Relaxed surfaces of CdZn3S4 (Pmn21)

Miller indices refer to the conventional cell with roughly a = 7.8 Å, b = 6.8 Å, c = 6.4 Å. A slab's termination, or an adsorbate's site, needn't be the most stable one. Unless it was free, the lattice is the bulk crystal's, which may come from another functional.

A (100) slab (4 Cd, 16 S and 12 Zn atoms), relaxed in r2SCAN+rVV10 with the first 16 atoms held:
32
Lattice="6.3527 0 0 0 6.7057 0 0 0 28.0496" pbc="T T F"
S 3.81 1.079 11.066
Cd 6.34 1.103 11.066
S 0.843 5.435 11.066
Zn 3.17 5.538 11.066
S 4.029 4.413 12.9
Zn 3.18 2.252 12.997
Zn 0.004 4.454 13.011
S 0.853 2.293 13.108
Zn 6.346 1.168 14.942
S 4.02 1.271 14.942
S 0.634 5.627 14.942
Cd 3.163 5.603 14.942
S 0.853 2.293 16.776
Zn 3.18 2.252 16.887
Zn 0.004 4.454 16.873
S 4.029 4.413 16.984
S 3.986 1.382 7.094
S 0.554 5.525 7.102
Zn 6.086 0.838 7.626
Cd 2.92 5.934 7.557
S 0.852 2.285 8.994
Zn 3.206 2.238 9.087
Zn 0.006 4.467 9.078
S 4.018 4.419 9.22
S 3.832 1.083 18.807
S 0.864 5.436 18.802
Cd 0.032 1.119 18.899
Zn 3.22 5.515 18.896
Zn 2.933 2.585 20.312
Zn 6.149 4.08 20.313
S 4.004 4.499 20.809
S 0.834 2.222 21.008

A (110) slab (6 Cd, 24 S and 18 Zn atoms), relaxed in r2SCAN+rVV10:
48
Lattice="6.3527 0 0 0 10.2499 0 0 0 28.9809" pbc="T T F"
S 0.825 9.425 7.092
S 4.025 7.283 7.502
Zn 2.937 9.217 7.769
Zn 6.138 7.725 8.107
S 0.857 3.164 8.337
Cd 0.09 0.838 8.831
S 3.877 0.664 9.019
Zn 2.896 2.725 9.077
Cd 3.202 6.566 9.75
S 0.663 6.593 9.905
Zn 0.065 4.308 10.152
S 4.069 4.25 10.29
S 0.872 10.226 11.154
Zn 3.209 10.217 11.19
Zn 0.034 8.102 11.584
S 4.05 8.098 11.628
S 0.882 3.552 12.226
Zn 3.211 3.624 12.372
S 4.064 1.49 12.718
Zn 0.048 1.435 12.761
S 0.892 7.448 13.629
Zn 3.218 7.307 13.651
Cd 0.03 5.113 14.014
S 3.852 5.087 14.059
S 0.675 0.756 14.922
Cd 3.206 0.73 14.967
Zn 0.042 8.786 15.329
S 4.068 8.645 15.351
Zn 3.224 4.408 16.22
S 0.888 4.353 16.263
Zn 0.034 2.218 16.609
S 4.058 2.291 16.755
S 0.873 7.994 17.353
Zn 3.211 7.99 17.397
Zn 0.032 5.876 17.791
S 4.049 5.866 17.827
S 0.893 1.593 18.691
Zn 3.241 1.535 18.829
S 3.839 9.499 19.076
Cd 0.025 9.527 19.231
Zn 6.073 3.117 19.904
S 0.701 5.178 19.961
Cd 3.266 5.005 20.15
S 4.033 2.679 20.644
Zn 2.962 8.367 20.874
Zn 6.113 6.875 21.212
S 0.849 8.809 21.478
S 4.002 6.667 21.889

A (010) slab (4 Cd, 16 S and 12 Zn atoms), relaxed in r2SCAN+rVV10:
32
Lattice="6.3527 0 0 0 7.752 0 0 0 25.6721" pbc="T T F"
S 3.974 1.839 7.027
S 3.974 5.913 7.027
Zn 6.049 1.908 7.755
Zn 6.049 5.844 7.755
S 0.877 0 8.215
Zn 3.276 0 8.201
Cd 3.255 3.876 8.262
S 0.685 3.876 8.432
S 3.86 0 10.516
Cd 0.039 0 10.651
Zn 0.036 3.876 10.703
S 4.063 3.876 10.708
Zn 3.251 1.929 11.694
Zn 3.251 5.823 11.694
S 0.918 2.044 11.804
S 0.918 5.708 11.804
S 4.094 1.832 13.868
S 4.094 5.92 13.868
Zn 0.074 1.947 13.979
Zn 0.074 5.804 13.979
S 0.887 0 14.964
Zn 3.212 0 14.969
Cd 3.216 3.876 15.021
S 0.684 3.876 15.156
S 3.861 0 17.24
Cd 0.078 0 17.41
Zn 0.099 3.876 17.471
S 4.054 3.876 17.457
Zn 2.872 1.968 17.917
Zn 2.872 5.784 17.917
S 0.798 2.037 18.645
S 0.798 5.715 18.645

A (120) slab (8 Cd, 32 S and 24 Zn atoms), relaxed in r2SCAN+rVV10:
64
Lattice="6.3527 0 0 0 16.892 0 0 0 26.2479" pbc="T T F"
S 3.762 14.539 7.088
S 0.877 0.282 7.376
Cd 6.089 15.019 7.636
S 4.043 4.492 7.745
Zn 2.93 16.453 7.904
S 0.858 6.646 7.995
Zn 6.157 4.722 8.45
Zn 2.983 6.273 8.594
S 4.009 11.063 8.691
Zn 3.276 13.234 8.946
S 0.897 13.31 9.095
Zn 6.108 11.367 9.309
Zn 0.079 0.906 9.443
S 4.077 0.757 9.5
Cd 3.225 3.131 9.674
S 0.683 3.134 9.867
Cd 0.041 7.564 10.176
S 3.851 7.546 10.292
Zn 3.243 9.834 10.467
S 0.898 9.906 10.607
S 4.075 14.265 10.945
Zn 0.061 14.241 11.092
S 0.897 16.413 11.181
Zn 3.238 16.408 11.292
Zn 0.036 4.034 11.94
S 4.054 4.057 11.92
Zn 3.22 6.235 12.144
S 0.884 6.182 12.154
S 4.073 10.532 12.552
Zn 0.048 10.647 12.658
S 0.692 12.906 12.909
Cd 3.229 12.881 12.874
S 3.868 0.429 13.339
Cd 0.053 0.453 13.374
Zn 3.225 2.688 13.59
S 0.897 2.803 13.696
Zn 0.043 7.099 14.104
S 4.06 7.153 14.093
S 0.878 9.278 14.328
Zn 3.212 9.301 14.308
Zn 0.061 13.818 14.956
S 4.074 13.813 15.067
Zn 3.237 15.986 15.156
S 0.899 15.962 15.303
S 4.074 3.428 15.641
Zn 0.067 3.5 15.781
S 0.675 5.788 15.956
Cd 3.217 5.77 16.072
S 3.86 10.2 16.381
Cd 0.048 10.203 16.574
S 0.901 12.577 16.748
Zn 3.256 12.429 16.805
Zn 2.932 1.967 16.939
S 4.073 0.025 17.153
Zn 0.1 0.101 17.302
S 0.832 2.272 17.557
Zn 6.16 7.061 17.654
Zn 2.98 8.612 17.798
S 4.034 6.688 18.253
Zn 6.106 13.774 18.344
S 0.867 8.843 18.503
Cd 2.912 15.207 18.612
S 4.053 13.052 18.872
S 0.585 15.687 19.16
